Relaxed structures from a DFT study of Cu substituting for Al at the coincidence interface of Al-terminated θ-CuAl2(001) with two sheets of graphene

They can include metastable forms and reference structures, such as a clean host or a free molecule. Learned potentials proposed many of the starting structures, and made any amorphous part.

A periodic cell (Al59C80Cu31), relaxed in r2SCAN+rVV10 with the first 58 atoms held:
170
Lattice="5.9905 5.9905 0 -11.981 5.9905 0 -0.4196 -0.4196 19.7198" pbc="T T T"
C -1.664 1.918 14.944
C -3.055 2.309 14.935
C 0.729 2.502 14.941
C -0.66 2.914 14.92
C -5.859 3.106 14.927
C -7.25 3.51 14.918
C -1.061 4.307 14.917
C -2.451 4.716 14.936
C -7.655 4.902 14.927
C -9.041 5.315 14.938
C -0.06 5.302 14.94
C -5.254 5.507 14.93
C 3.722 5.499 14.941
C 2.335 5.91 14.925
C -2.864 6.102 14.932
C -4.254 6.506 14.918
C -9.45 6.704 14.92
C -10.842 7.105 14.925
C 1.934 7.302 14.92
C -8.452 7.706 14.935
C 0.545 7.71 14.938
C -4.659 7.897 14.932
C -6.044 8.309 14.936
C -2.257 8.504 14.942
C -8.843 9.097 14.944
C -6.454 9.7 14.917
C -7.846 10.1 14.92
C -5.459 10.701 14.94
C -1.261 0.516 14.996
C 1.737 3.51 14.996
C -3.456 3.708 14.985
C -4.858 4.113 14.963
C 1.332 4.911 14.953
C -6.648 5.902 14.963
C -11.84 6.102 14.953
C -0.46 6.701 14.998
C -1.862 7.109 14.981
C -7.053 7.305 14.985
C -3.652 8.898 14.981
C -4.059 10.301 14.998
Cu -1.098 0.675 17.244
Cu 1.895 3.673 17.244
Cu -3.961 3.789 17.232
Cu -6.971 6.799 17.232
Cu -0.973 6.787 17.231
Cu -3.974 9.788 17.231
Al -3.086 1.701 18.49
Al -6.033 2.825 18.484
Al -0.11 2.755 18.494
Al -7.935 4.728 18.484
Al -1.942 4.727 18.487
Al 3.975 4.66 18.494
Al -10.982 5.792 18.486
Al -4.933 5.828 18.483
Al 1.022 5.769 18.486
Al -9.06 7.675 18.49
Al -3.03 7.73 18.478
Al -6.034 8.819 18.487
Al 1.442 2.109 1.113
Al -1.547 3.218 1.094
Al -5.633 5.136 1.09
Al 0.348 5.117 1.115
Al -8.625 6.231 1.101
Al -2.638 6.233 1.1
Al 3.33 6.201 1.118
Al -4.535 8.128 1.105
Al 1.46 8.122 1.093
Al -7.543 9.211 1.105
Al -1.532 9.224 1.104
Al -5.643 11.103 1.107
Cu -0.606 1.171 2.288
Cu -3.59 4.178 2.274
Cu 2.397 4.16 2.313
Cu -6.583 7.18 2.295
Cu -0.588 7.172 2.281
Cu -3.587 10.172 2.285
Al -2.64 2.14 3.463
Al -5.625 3.212 3.466
Al 0.366 3.208 3.492
Al -7.546 5.149 3.477
Al -1.56 5.139 3.469
Al 4.427 5.125 3.503
Al -10.543 6.21 3.472
Al -4.559 6.214 3.472
Al 1.437 6.193 3.488
Al -8.613 8.135 3.507
Al -2.627 8.128 3.465
Al -5.616 9.195 3.497
Cu -0.612 1.185 4.675
Cu -3.599 4.177 4.66
Cu 2.397 4.163 4.726
Cu -6.592 7.17 4.702
Cu -0.595 7.162 4.672
Cu -3.583 10.149 4.673
Al -4.528 2.116 5.823
Al -1.547 3.248 5.821
Al -5.641 5.138 5.833
Al -8.652 6.214 5.831
Al -2.673 6.246 5.809
Al -1.522 9.215 5.829
Al -5.644 11.108 5.796
Al 1.423 2.108 5.865
Al 0.351 5.132 5.858
Al 3.358 6.19 5.877
Al -4.595 8.15 5.929
Al -7.552 9.19 5.934
Cu -0.614 1.206 7.12
Cu -3.598 4.185 7.095
Cu -0.588 7.178 7.118
Cu -3.517 10.164 7.095
Cu 2.388 4.133 7.212
Cu -6.635 7.178 7.174
Cu -5.729 9.452 7.814
Al -2.675 2.137 8.091
Al -5.634 3.242 8.095
Al 0.239 3.306 8.095
Al -7.48 5.089 8.107
Al 4.498 5.102 8.13
Al -1.593 5.173 8.119
Al -4.536 6.245 8.101
Al 1.496 6.264 8.104
Al -8.869 7.865 8.095
Al -2.682 8.075 8.078
Al -10.732 5.962 8.251
C -1.298 0.573 11.627
C -2.69 0.976 11.623
C 1.097 1.173 11.619
C -0.295 1.577 11.623
C 2.101 2.176 11.617
C -3.095 2.369 11.614
C -4.489 2.775 11.612
C -0.699 2.969 11.619
C -2.091 3.373 11.613
C -7.289 3.569 11.625
C 1.697 3.568 11.62
C -8.681 3.972 11.619
C 0.305 3.973 11.619
C -4.893 4.168 11.619
C 4.093 4.167 11.616
C -6.285 4.572 11.627
C 2.701 4.571 11.619
C -2.497 4.766 11.607
C -3.89 5.171 11.613
C 5.097 5.17 11.623
C -9.085 5.365 11.612
C -0.1 5.365 11.613
C -10.479 5.769 11.611
C -1.493 5.77 11.607
C -6.689 5.964 11.617
C 2.298 5.963 11.617
C -8.082 6.368 11.609
C 0.904 6.368 11.609
C -4.294 6.564 11.616
C -5.686 6.968 11.61
C -1.898 7.164 11.617
C -3.29 7.567 11.621
C -8.487 7.762 11.605
C 0.499 7.762 11.61
C -0.894 8.167 11.618
C -6.091 8.361 11.604
C -7.483 8.765 11.605
C -3.695 8.96 11.617
C -5.087 9.364 11.61
C -5.492 10.755 11.619
Cu -1.042 0.73 19.616
Cu 1.952 3.73 19.625
Cu -3.999 3.769 19.601
Cu -6.994 6.764 19.608
Cu -1.005 6.76 19.607
Cu -3.997 9.756 19.61

A periodic cell (Al59C80Cu31), relaxed in r2SCAN+rVV10 with the first 58 atoms held:
170
Lattice="5.9905 5.9905 0 -11.981 5.9905 0 -0.4196 -0.4196 19.7198" pbc="T T T"
C -1.664 1.918 14.944
C -3.055 2.309 14.935
C 0.729 2.502 14.941
C -0.66 2.914 14.92
C -5.859 3.106 14.927
C -7.25 3.51 14.918
C -1.061 4.307 14.917
C -2.451 4.716 14.936
C -7.655 4.902 14.927
C -9.041 5.315 14.938
C -0.06 5.302 14.94
C -5.254 5.507 14.93
C 3.722 5.499 14.941
C 2.335 5.91 14.925
C -2.864 6.102 14.932
C -4.254 6.506 14.918
C -9.45 6.704 14.92
C -10.842 7.105 14.925
C 1.934 7.302 14.92
C -8.452 7.706 14.935
C 0.545 7.71 14.938
C -4.659 7.897 14.932
C -6.044 8.309 14.936
C -2.257 8.504 14.942
C -8.843 9.097 14.944
C -6.454 9.7 14.917
C -7.846 10.1 14.92
C -5.459 10.701 14.94
C -1.261 0.516 14.996
C 1.737 3.51 14.996
C -3.456 3.708 14.985
C -4.858 4.113 14.963
C 1.332 4.911 14.953
C -6.648 5.902 14.963
C -11.84 6.102 14.953
C -0.46 6.701 14.998
C -1.862 7.109 14.981
C -7.053 7.305 14.985
C -3.652 8.898 14.981
C -4.059 10.301 14.998
Cu -1.098 0.675 17.244
Cu 1.895 3.673 17.244
Cu -3.961 3.789 17.232
Cu -6.971 6.799 17.232
Cu -0.973 6.787 17.231
Cu -3.974 9.788 17.231
Al -3.086 1.701 18.49
Al -6.033 2.825 18.484
Al -0.11 2.755 18.494
Al -7.935 4.728 18.484
Al -1.942 4.727 18.487
Al 3.975 4.66 18.494
Al -10.982 5.792 18.486
Al -4.933 5.828 18.483
Al 1.022 5.769 18.486
Al -9.06 7.675 18.49
Al -3.03 7.73 18.478
Al -6.034 8.819 18.487
Al 1.434 2.113 1.106
Al -1.555 3.215 1.098
Al -5.631 5.135 1.09
Al 0.338 5.121 1.114
Al -8.631 6.229 1.101
Al -2.642 6.232 1.099
Al 3.322 6.208 1.107
Al -4.532 8.129 1.099
Al 1.451 8.125 1.103
Al -7.548 9.216 1.103
Al -1.539 9.22 1.115
Al -5.644 11.101 1.102
Cu -0.616 1.171 2.287
Cu -3.594 4.181 2.285
Cu 2.385 4.169 2.296
Cu -6.581 7.178 2.281
Cu -0.597 7.173 2.302
Cu -3.59 10.168 2.291
Al -2.645 2.14 3.473
Al -5.629 3.211 3.485
Al 0.352 3.21 3.464
Al -7.552 5.149 3.466
Al -1.567 5.144 3.485
Al 4.42 5.127 3.488
Al -10.562 6.199 3.464
Al -4.556 6.214 3.476
Al 1.423 6.205 3.498
Al -8.634 8.132 3.478
Al -2.633 8.137 3.487
Al -5.63 9.214 3.48
Cu -0.614 1.181 4.675
Cu -3.607 4.173 4.674
Cu 2.373 4.17 4.701
Cu -6.602 7.184 4.679
Cu -0.614 7.176 4.704
Cu -3.603 10.163 4.691
Al 1.43 2.103 5.801
Al -1.559 3.252 5.824
Al -5.66 5.143 5.818
Al -8.659 6.228 5.781
Al -2.658 6.206 5.845
Al 3.326 6.232 5.821
Al -4.568 8.108 5.844
Al -4.564 2.141 5.866
Al 0.343 5.144 5.87
Al -7.545 9.242 5.859
Al -1.544 9.218 5.863
Al -5.621 11.172 5.91
Cu -0.604 1.216 7.092
Cu -3.6 4.169 7.131
Cu -6.622 7.23 7.133
Cu -3.583 10.166 7.082
Cu 2.402 4.153 7.159
Cu -0.607 7.204 7.184
Al -8.901 7.865 7.976
Al -2.626 2.108 8.111
Al 0.301 3.258 8.092
Al -5.725 3.362 8.073
Al -1.527 5.108 8.107
Al 4.432 5.182 8.111
Al 1.502 6.254 8.114
Al -2.775 7.977 8.097
Al -5.707 9.317 8.102
Al -7.585 5.225 8.169
Al -4.658 6.15 8.156
Cu -3.556 10.049 9.413
C -4.002 10.182 11.545
C -0.211 1.391 11.601
C -1.603 1.795 11.613
C 0.793 2.394 11.604
C -4.402 2.588 11.621
C -5.793 2.991 11.614
C -2.006 3.188 11.62
C -3.399 3.592 11.626
C 0.39 3.786 11.615
C -1.003 4.19 11.624
C -6.197 4.386 11.632
C 2.786 4.385 11.616
C -7.584 4.794 11.616
C 1.394 4.789 11.615
C -3.802 4.983 11.633
C -5.195 5.388 11.638
C 3.789 5.389 11.612
C -10.396 5.595 11.576
C -1.406 5.582 11.623
C -11.789 5.992 11.592
C -2.799 5.986 11.632
C -7.994 6.185 11.625
C 0.991 6.182 11.616
C -9.39 6.592 11.607
C -0.402 6.585 11.618
C -5.6 6.781 11.64
C 3.385 6.782 11.619
C -6.994 7.187 11.635
C 1.993 7.186 11.622
C -3.203 7.376 11.631
C -4.599 7.78 11.635
C -9.794 7.981 11.61
C -0.805 7.975 11.612
C -2.196 8.374 11.606
C -7.399 8.579 11.629
C -8.791 8.984 11.619
C -5.01 9.169 11.603
C -6.398 9.581 11.621
C -2.596 9.774 11.565
C -6.799 10.975 11.605
Cu -1.042 0.73 19.613
Cu 1.95 3.731 19.616
Cu -4.001 3.767 19.606
Cu -6.997 6.765 19.603
Cu -1.006 6.761 19.616
Cu -3.996 9.757 19.606

A periodic cell (Al60C80Cu30), relaxed in r2SCAN+rVV10 with the first 58 atoms held:
170
Lattice="5.9905 5.9905 0 -11.981 5.9905 0 -0.4196 -0.4196 19.7198" pbc="T T T"
C -1.664 1.918 14.944
C -3.055 2.309 14.935
C 0.729 2.502 14.941
C -0.66 2.914 14.92
C -5.859 3.106 14.927
C -7.25 3.51 14.918
C -1.061 4.307 14.917
C -2.451 4.716 14.936
C -7.655 4.902 14.927
C -9.041 5.315 14.938
C -0.06 5.302 14.94
C -5.254 5.507 14.93
C 3.722 5.499 14.941
C 2.335 5.91 14.925
C -2.864 6.102 14.932
C -4.254 6.506 14.918
C -9.45 6.704 14.92
C -10.842 7.105 14.925
C 1.934 7.302 14.92
C -8.452 7.706 14.935
C 0.545 7.71 14.938
C -4.659 7.897 14.932
C -6.044 8.309 14.936
C -2.257 8.504 14.942
C -8.843 9.097 14.944
C -6.454 9.7 14.917
C -7.846 10.1 14.92
C -5.459 10.701 14.94
C -1.261 0.516 14.996
C 1.737 3.51 14.996
C -3.456 3.708 14.985
C -4.858 4.113 14.963
C 1.332 4.911 14.953
C -6.648 5.902 14.963
C -11.84 6.102 14.953
C -0.46 6.701 14.998
C -1.862 7.109 14.981
C -7.053 7.305 14.985
C -3.652 8.898 14.981
C -4.059 10.301 14.998
Cu -1.098 0.675 17.244
Cu 1.895 3.673 17.244
Cu -3.961 3.789 17.232
Cu -6.971 6.799 17.232
Cu -0.973 6.787 17.231
Cu -3.974 9.788 17.231
Al -3.086 1.701 18.49
Al -6.033 2.825 18.484
Al -0.11 2.755 18.494
Al -7.935 4.728 18.484
Al -1.942 4.727 18.487
Al 3.975 4.66 18.494
Al -10.982 5.792 18.486
Al -4.933 5.828 18.483
Al 1.022 5.769 18.486
Al -9.06 7.675 18.49
Al -3.03 7.73 18.478
Al -6.034 8.819 18.487
Al 1.436 2.109 1.109
Al -1.546 3.215 1.101
Al -5.628 5.133 1.089
Al 0.341 5.121 1.109
Al -8.627 6.227 1.101
Al -2.636 6.23 1.101
Al 3.329 6.206 1.109
Al -4.529 8.126 1.1
Al 1.459 8.125 1.102
Al -7.542 9.212 1.098
Al -1.533 9.226 1.108
Al -5.642 11.104 1.11
Cu -0.607 1.169 2.298
Cu -3.586 4.179 2.287
Cu 2.389 4.163 2.293
Cu -6.58 7.173 2.284
Cu -0.59 7.174 2.29
Cu -3.587 10.17 2.292
Al -2.627 2.144 3.479
Al -5.617 3.213 3.477
Al 0.362 3.202 3.485
Al -7.547 5.141 3.476
Al -1.556 5.142 3.477
Al 4.425 5.134 3.484
Al -10.549 6.203 3.48
Al -4.55 6.207 3.469
Al 1.437 6.205 3.474
Al -8.618 8.13 3.471
Al -2.624 8.138 3.473
Al -5.618 9.202 3.475
Cu -0.594 1.174 4.697
Cu -3.586 4.175 4.684
Cu 2.397 4.175 4.686
Cu -6.582 7.169 4.678
Cu -0.595 7.173 4.685
Cu -3.589 10.167 4.69
Al -4.536 2.127 5.843
Al -1.537 3.223 5.848
Al -5.64 5.118 5.835
Al 0.345 5.122 5.841
Al -8.63 6.227 5.843
Al -2.644 6.222 5.844
Al -4.534 8.117 5.84
Al -7.526 9.22 5.829
Al -1.54 9.219 5.846
Al 1.457 2.129 5.85
Al 3.347 6.223 5.852
Al -5.636 11.111 5.858
Cu -3.589 4.172 7.135
Cu 2.399 4.182 7.132
Cu -6.583 7.164 7.125
Cu -0.601 7.171 7.135
Cu -3.591 10.168 7.143
Cu -0.588 1.175 7.155
Al -2.676 2.093 8.096
Al -5.664 3.249 8.098
Al 0.328 3.261 8.099
Al -7.501 5.093 8.095
Al -1.515 5.097 8.096
Al 4.482 5.08 8.095
Al -4.517 6.239 8.094
Al -10.457 6.281 8.087
Al 1.47 6.25 8.098
Al -8.625 8.13 8.109
Al -2.684 8.085 8.093
Al -5.661 9.226 8.1
C -0.288 1.359 11.613
C -1.68 1.763 11.615
C 0.715 2.362 11.615
C -4.48 2.558 11.617
C -5.874 2.962 11.614
C -2.085 3.157 11.615
C -3.478 3.561 11.616
C 0.311 3.756 11.617
C -1.082 4.16 11.619
C -6.278 4.355 11.62
C 2.707 4.355 11.613
C -7.671 4.759 11.615
C 1.315 4.759 11.614
C -3.882 4.954 11.615
C -5.276 5.358 11.616
C 3.71 5.358 11.614
C -10.471 5.553 11.613
C -1.486 5.553 11.613
C -11.865 5.957 11.614
C -2.879 5.957 11.617
C -8.075 6.153 11.615
C 0.91 6.153 11.613
C -9.468 6.557 11.619
C -0.483 6.557 11.613
C -5.679 6.752 11.615
C 3.306 6.751 11.619
C -7.072 7.156 11.615
C 1.914 7.156 11.619
C -3.284 7.35 11.62
C -4.676 7.754 11.618
C -9.873 7.949 11.62
C -0.887 7.949 11.612
C -2.28 8.353 11.612
C -7.476 8.549 11.615
C -8.87 8.953 11.615
C -5.08 9.147 11.613
C -6.473 9.552 11.619
C -2.684 9.747 11.612
C -4.076 10.151 11.613
C -6.877 10.944 11.617
Cu -1.041 0.731 19.62
Cu 1.951 3.729 19.619
Cu -3.997 3.766 19.607
Cu -6.994 6.763 19.605
Cu -1.005 6.763 19.611
Cu -3.997 9.755 19.612

A slab (Al60C80Cu30), relaxed in r2SCAN+rVV10 with the first 58 atoms held:
170
Lattice="5.9905 5.9905 0 -11.981 5.9905 0 0 0 29.23" pbc="T T F"
C -1.664 1.918 9.841
C -3.055 2.309 9.832
C 0.729 2.502 9.838
C -0.66 2.914 9.816
C -5.859 3.106 9.823
C -1.061 4.307 9.814
C -2.451 4.716 9.832
C -7.655 4.902 9.823
C 1.332 4.911 9.85
C -9.041 5.315 9.835
C -0.06 5.302 9.836
C -5.254 5.507 9.826
C 3.722 5.499 9.838
C 2.335 5.91 9.822
C -11.84 6.102 9.85
C -2.864 6.102 9.829
C -4.255 6.506 9.815
C -9.45 6.704 9.817
C -10.841 7.105 9.822
C 1.934 7.302 9.817
C -8.452 7.706 9.832
C 0.545 7.71 9.835
C -4.659 7.897 9.829
C -6.044 8.309 9.832
C -2.257 8.504 9.838
C -8.843 9.097 9.841
C -1.26 9.501 9.814
C -6.454 9.7 9.814
C -7.846 10.101 9.816
C -5.459 10.701 9.836
C 1.737 3.51 9.893
C -3.456 3.708 9.882
C -4.858 4.113 9.86
C -6.648 5.902 9.86
C 4.73 6.507 9.893
C -0.46 6.701 9.895
C -1.862 7.109 9.878
C -7.053 7.305 9.882
C -3.652 8.898 9.878
C -4.059 10.301 9.895
Cu -1.098 0.675 12.141
Cu 1.895 3.673 12.141
Cu -3.962 3.789 12.129
Cu -6.971 6.799 12.129
Cu -0.973 6.787 12.128
Cu -3.974 9.788 12.128
Al -3.086 1.701 13.387
Al -0.11 2.755 13.391
Al -7.935 4.728 13.38
Al -1.942 4.727 13.384
Al 3.975 4.66 13.391
Al -10.982 5.792 13.383
Al -4.933 5.828 13.38
Al 1.022 5.769 13.383
Al -9.06 7.675 13.387
Al -3.03 7.73 13.375
Al -6.034 8.819 13.384
Al -0.043 8.816 13.38
C -0.185 1.558 6.485
C -2.985 2.352 6.485
C -4.378 2.756 6.485
C -0.589 2.951 6.484
C -1.982 3.355 6.484
C 1.807 3.55 6.487
C 0.414 3.954 6.486
C -4.782 4.149 6.486
C -6.176 4.553 6.485
C 2.81 4.553 6.485
C -2.386 4.748 6.485
C -3.779 5.152 6.485
C -8.975 5.347 6.485
C 0.01 5.348 6.486
C -10.369 5.751 6.484
C -1.383 5.751 6.486
C -6.579 5.947 6.486
C 2.406 5.946 6.484
C -7.973 6.35 6.485
C 1.013 6.35 6.484
C -4.183 6.545 6.485
C 4.803 6.545 6.487
C -5.576 6.949 6.485
C 3.409 6.949 6.485
C -10.773 7.145 6.484
C -1.787 7.144 6.487
C -3.18 7.548 6.487
C -8.376 7.744 6.485
C 0.609 7.744 6.485
C -9.77 8.147 6.485
C -0.784 8.147 6.486
C -5.98 8.343 6.485
C -7.373 8.746 6.484
C -3.584 8.942 6.487
C -4.977 9.345 6.486
C -1.188 9.541 6.485
C -2.581 9.944 6.485
C -7.777 10.14 6.484
C -5.381 10.739 6.486
C -6.775 11.142 6.486
Cu -1.041 0.732 14.518
Cu 1.951 3.73 14.519
Cu -3.998 3.766 14.506
Cu -6.995 6.762 14.504
Cu -1.006 6.763 14.51
Cu -3.997 9.755 14.51
Al 1.016 1.689 15.718
Al -1.968 2.795 15.708
Al -6.048 4.715 15.697
Al -0.078 4.703 15.717
Al -9.046 5.806 15.71
Al -3.055 5.809 15.711
Al 2.909 5.786 15.718
Al -4.951 7.705 15.71
Al 1.036 7.705 15.711
Al -7.963 8.79 15.706
Al -1.953 8.804 15.715
Al -6.062 10.686 15.716
Cu -1.028 0.75 16.915
Cu 1.969 3.743 16.916
Cu -4.007 3.759 16.908
Cu -7.002 6.753 16.906
Cu -1.011 6.753 16.911
Cu -4.007 9.749 16.911
Al -3.048 1.724 18.093
Al -0.058 2.782 18.102
Al -7.97 4.723 18.095
Al -1.979 4.723 18.097
Al 4.002 4.713 18.101
Al -10.972 5.782 18.094
Al -4.976 5.785 18.088
Al 1.012 5.781 18.095
Al -9.035 7.712 18.092
Al -3.042 7.717 18.091
Al -6.037 8.78 18.094
Al -0.048 8.781 18.096
Cu -1.018 0.754 19.311
Cu -4.01 3.755 19.305
Cu 1.975 3.751 19.312
Cu -7.006 6.75 19.303
Cu -1.016 6.751 19.309
Cu -4.01 9.744 19.308
Al 1.03 1.705 20.479
Al -1.96 2.804 20.472
Al -6.062 4.702 20.467
Al -0.074 4.703 20.477
Al -9.055 5.803 20.473
Al -3.065 5.801 20.474
Al 2.925 5.801 20.479
Al -4.958 7.695 20.472
Al 1.032 7.697 20.475
Al -7.952 8.796 20.471
Al -1.961 8.796 20.476
Al -6.061 10.69 20.476
Cu -4.012 3.753 21.749
Cu -7.008 6.749 21.75
Cu -1.014 0.757 21.759
Cu 1.978 3.755 21.758
Cu -1.018 6.75 21.758
Cu -4.011 9.743 21.754
Al -3.09 1.685 22.72
Al -0.098 2.834 22.721
Al -7.929 4.679 22.72
Al -1.94 4.675 22.72
Al 4.057 4.671 22.721
Al -10.914 5.827 22.717
Al -4.939 5.817 22.719
Al 1.062 5.832 22.718
Al -9.08 7.675 22.72
Al -3.104 7.663 22.714
Al -6.083 8.817 22.721
Al -0.097 8.826 22.718

A slab (Al59C80Cu31), relaxed in r2SCAN+rVV10 with the first 58 atoms held:
170
Lattice="5.9905 5.9905 0 -11.981 5.9905 0 0 0 29.23" pbc="T T F"
C -1.664 1.918 9.841
C -3.055 2.309 9.832
C 0.729 2.502 9.838
C -0.66 2.914 9.816
C -5.859 3.106 9.823
C -1.061 4.307 9.814
C -2.451 4.716 9.832
C -7.655 4.902 9.823
C 1.332 4.911 9.85
C -9.041 5.315 9.835
C -0.06 5.302 9.836
C -5.254 5.507 9.826
C 3.722 5.499 9.838
C 2.335 5.91 9.822
C -11.84 6.102 9.85
C -2.864 6.102 9.829
C -4.254 6.506 9.815
C -9.45 6.704 9.817
C -10.842 7.105 9.822
C 1.934 7.302 9.817
C -8.452 7.706 9.832
C 0.545 7.71 9.835
C -4.659 7.897 9.829
C -6.044 8.309 9.832
C -2.257 8.504 9.838
C -8.843 9.097 9.841
C -1.26 9.5 9.814
C -6.454 9.7 9.814
C -7.846 10.1 9.816
C -5.459 10.701 9.836
C 1.737 3.51 9.893
C -3.456 3.708 9.882
C -4.858 4.113 9.86
C -6.648 5.902 9.86
C 4.729 6.506 9.893
C -0.46 6.701 9.895
C -1.862 7.109 9.878
C -7.053 7.305 9.882
C -3.652 8.898 9.878
C -4.059 10.301 9.895
Cu -1.098 0.675 12.141
Cu 1.895 3.673 12.141
Cu -3.961 3.789 12.129
Cu -6.971 6.799 12.129
Cu -0.973 6.787 12.128
Cu -3.974 9.788 12.128
Al -3.086 1.701 13.387
Al -0.11 2.755 13.391
Al -7.935 4.728 13.38
Al -1.942 4.727 13.384
Al 3.975 4.66 13.391
Al -10.982 5.792 13.383
Al -4.933 5.828 13.38
Al 1.022 5.769 13.383
Al -9.06 7.675 13.387
Al -3.03 7.73 13.375
Al -6.034 8.819 13.384
Al -0.043 8.815 13.38
C -1.159 0.618 6.489
C -0.156 1.62 6.487
C -2.956 2.415 6.487
C -4.349 2.818 6.487
C -0.56 3.014 6.486
C -1.953 3.417 6.486
C -7.149 3.613 6.486
C 1.836 3.613 6.489
C 0.443 4.016 6.488
C -4.753 4.212 6.488
C -6.147 4.615 6.487
C 2.839 4.615 6.487
C -2.357 4.811 6.487
C -3.75 5.214 6.487
C -8.947 5.41 6.487
C 0.039 5.41 6.488
C -10.34 5.813 6.486
C -1.354 5.813 6.488
C -6.55 6.009 6.488
C 2.435 6.009 6.486
C -7.944 6.412 6.487
C 1.042 6.412 6.486
C -4.154 6.608 6.487
C -5.548 7.011 6.487
C 3.438 7.011 6.487
C -10.744 7.207 6.486
C -1.758 7.207 6.489
C -3.151 7.61 6.489
C -8.347 7.806 6.487
C 0.638 7.806 6.487
C -9.741 8.21 6.488
C -0.755 8.21 6.487
C -5.951 8.405 6.487
C -7.345 8.809 6.486
C -3.555 9.004 6.489
C -4.949 9.408 6.488
C -2.552 10.007 6.487
C -7.748 10.202 6.486
C -5.352 10.802 6.488
C -6.746 11.205 6.488
Cu -1.042 0.731 14.509
Cu 1.953 3.729 14.511
Cu -3.999 3.767 14.497
Cu -6.995 6.763 14.508
Cu -1.006 6.764 14.504
Cu -3.997 9.754 14.515
Al 1.024 1.683 15.706
Al -1.963 2.8 15.701
Al -6.054 4.719 15.696
Al -0.08 4.701 15.709
Al -9.041 5.799 15.72
Al -3.06 5.817 15.702
Al 2.906 5.787 15.713
Al -4.957 7.71 15.722
Al 1.034 7.706 15.706
Al -7.959 8.786 15.707
Al -1.957 8.807 15.717
Al -6.057 10.681 15.718
Cu -1.023 0.746 16.894
Cu 1.972 3.74 16.902
Cu -4.01 3.765 16.888
Cu -7.002 6.753 16.924
Cu -1.015 6.757 16.899
Cu -4.006 9.749 16.929
Al -3.051 1.724 18.079
Al -0.059 2.787 18.086
Al -7.979 4.734 18.136
Al -1.971 4.721 18.085
Al 4.012 4.702 18.083
Al -10.961 5.78 18.099
Al -4.982 5.793 18.095
Al 1.005 5.774 18.09
Al -9.032 7.71 18.101
Al -3.046 7.721 18.103
Al -6.026 8.77 18.135
Al -0.059 8.794 18.079
Cu -1.016 0.756 19.273
Cu -4.007 3.761 19.268
Cu 1.97 3.75 19.288
Cu -1.015 6.749 19.287
Cu -7.01 6.755 19.341
Cu -4.006 9.742 19.346
Al 1.038 1.701 20.449
Al -1.942 2.824 20.429
Al -3.066 5.814 20.448
Al 2.921 5.807 20.419
Al 1.04 7.696 20.419
Al -6.051 4.692 20.462
Al -0.035 4.744 20.536
Al -9.037 5.776 20.547
Al -4.982 7.718 20.548
Al -7.965 8.807 20.469
Al -1.953 8.781 20.48
Al -6.071 10.705 20.471
Cu -1.01 0.778 21.696
Cu 1.971 3.744 21.717
Cu -3.991 3.762 21.687
Cu -1.025 6.745 21.724
Cu -7.013 6.748 21.822
Cu -4.015 9.74 21.829
Cu 1.267 6.027 22.42
Al -3.032 1.747 22.741
Al -0.095 2.83 22.71
Al -7.751 4.501 22.7
Al -1.941 4.68 22.71
Al -10.961 5.84 22.738
Al -4.926 5.776 22.739
Al -3.082 7.624 22.732
Al -9.124 7.695 22.732
Al -6.269 9 22.7
Al 3.819 4.895 22.838
Al 0.123 8.599 22.832
